Relaxed structures: P-62m TaN(11-20) on P-6m2 WC(10-10)

1 cell of TaN(11-20) on 3 of WC(10-10), with [0001] along [0001]; the film is strained by −2.5% and −3.1% in the plane and +2.3% along its normal. The learned potential PET-MAD placed the film on the substrate, for up to three pairs of terminations. DFT then relaxed up to 6 Å on each side of the interface, with the rest of the substrate held and the rest of the film rigid, and the same atoms of each slab alone.

The interface (15 C, 15 N, 15 Ta and 15 W atoms), relaxed in r2SCAN+rVV10:
60
Lattice="2.8329 0 0 0 8.7147 0 0 0 38.4" pbc="T T F"
W 2.83 0 7.306
W 2.83 2.904 7.306
W 2.83 5.809 7.306
C 1.413 1.452 8.033
C 1.413 4.357 8.033
C 1.413 7.262 8.033
W 2.831 1.452 9.737
W 2.831 4.357 9.737
W 2.831 7.262 9.737
C 1.411 0 10.593
C 1.411 2.905 10.593
C 1.411 5.81 10.593
W 0 0 12.267
W 0 2.905 12.267
W 0 5.81 12.267
C 1.416 1.452 13.106
C 1.416 4.357 13.106
C 1.416 7.262 13.106
W 0 1.45 14.785
W 0 4.359 14.785
W 0 7.262 14.776
C 1.417 2.905 15.622
C 1.417 5.821 15.623
C 1.417 8.704 15.623
W 0 2.905 17.325
W 0.001 5.817 17.313
W 0.001 8.707 17.313
C 1.417 1.468 17.913
C 1.417 4.341 17.913
C 1.418 7.262 18.113
N 0.003 0.311 19.416
N 0.003 5.496 19.416
N 0.003 2.904 19.709
Ta 0.004 7.261 20.223
Ta 1.42 1.45 20.302
Ta 1.42 4.357 20.302
N 0.004 1.199 21.93
N 0.004 4.609 21.929
N 0.004 7.262 22.313
Ta 1.42 0 22.943
Ta 1.42 5.809 22.942
Ta 0.004 2.904 22.986
N 0.004 0.226 24.538
N 0.003 5.583 24.534
N 0.004 2.906 25.031
Ta 1.42 1.437 25.598
Ta 1.42 4.373 25.6
Ta 0.004 7.261 25.642
N 0.004 1.278 27.237
N 0.005 4.537 27.239
N 0.005 7.268 27.646
Ta 1.422 0.015 28.206
Ta 1.422 5.805 28.206
Ta 0.005 2.908 28.427
N 0.008 0.101 29.82
N 0.004 5.727 29.819
N 0.007 2.912 30.744
Ta 1.423 1.388 30.793
Ta 1.421 4.44 30.795
Ta 0.006 7.27 31.095

The strained slab of P-62m TaN(11-20) alone (15 N and 15 Ta atoms), relaxed in r2SCAN+rVV10:
30
Lattice="2.8329 0 0 0 8.7147 0 0 0 25.6" pbc="T T F"
N 0.005 0.222 6.941
N 0.005 5.597 6.942
N 0.005 2.909 7.344
Ta 1.421 1.406 7.816
Ta 1.421 4.412 7.815
Ta 0.005 7.267 7.91
N 0.005 1.214 9.5
N 0.005 4.605 9.499
N 0.005 7.267 9.977
Ta 1.422 0.019 10.538
Ta 1.421 5.799 10.537
Ta 0.005 2.909 10.572
N 0.006 0.23 12.133
N 0.004 5.588 12.129
N 0.005 2.91 12.626
Ta 1.422 1.442 13.193
Ta 1.422 4.378 13.195
Ta 0.005 7.265 13.237
N 0.006 1.282 14.832
N 0.006 4.542 14.834
N 0.006 7.273 15.241
Ta 1.423 0.02 15.802
Ta 1.423 5.81 15.801
Ta 0.007 2.913 16.022
N 0.009 0.106 17.415
N 0.006 5.731 17.414
N 0.008 2.917 18.339
Ta 1.425 1.393 18.389
Ta 1.423 4.445 18.39
Ta 0.008 7.275 18.69
